Relaxed crystal structures

ScMgNi2H6 (Amm2), relaxed in r2SCAN:
{"group": "Amm2", "cell": {"a": 4.333, "b": 3.372, "c": 10.647}, "sites": [["Sc", "2a", 0, 0, 0], ["Mg", "2b", 0.5, 0, 0.2698], ["Ni", "2a", 0, 0, 0.7158], ["Ni", "2b", 0.5, 0, 0.5584], ["H", "2a", 0, 0, 0.2007], ["H", "2b", 0.5, 0, 0.0634], ["H", "4c", 0.2447, 0, 0.4549], ["H", "4c", 0.2429, 0, 0.8232]]}

MgNi3 (Pm-3m), relaxed in r2SCAN:
{"group": "Pm-3m", "cell": {"a": 3.608}, "sites": [["Mg", "1a", 0, 0, 0], ["Ni", "3c", 0, 0.5, 0.5]]}

MgNi8 (I4/mmm), relaxed in r2SCAN:
{"group": "I4/mmm", "cell": {"a": 7.508, "c": 3.527}, "sites": [["Mg", "2a", 0, 0, 0], ["Ni", "8h", 0.3272, 0.3272, 0], ["Ni", "8i", 0.3378, 0, 0]]}

Ni9H (I-4m2), relaxed in r2SCAN:
{"group": "I-4m2", "cell": {"a": 7.465, "c": 3.511}, "sites": [["H", "2c", 0, 0.5, 0.25], ["Ni", "2a", 0, 0, 0], ["Ni", "8g", 0.334, 0.334, 0], ["Ni", "8i", 0.3237, 0, 0.0106]]}

Ni9H (P-3m1), relaxed in r2SCAN:
{"group": "P-3m1", "cell": {"a": 2.472, "c": 36.505}, "sites": [["H", "2d", "1/3", "2/3", 0.9696], ["Ni", "1a", 0, 0, 0], ["Ni", "2d", "1/3", "2/3", 0.061], ["Ni", "2d", "1/3", "2/3", 0.8837], ["Ni", "2c", 0, 0, 0.171], ["Ni", "2d", "1/3", "2/3", 0.2258], ["Ni", "2d", "1/3", "2/3", 0.7194], ["Ni", "2c", 0, 0, 0.3355], ["Ni", "2d", "1/3", "2/3", 0.3903], ["Ni", "2d", "1/3", "2/3", 0.5548], ["Ni", "1b", 0, 0, 0.5]]}
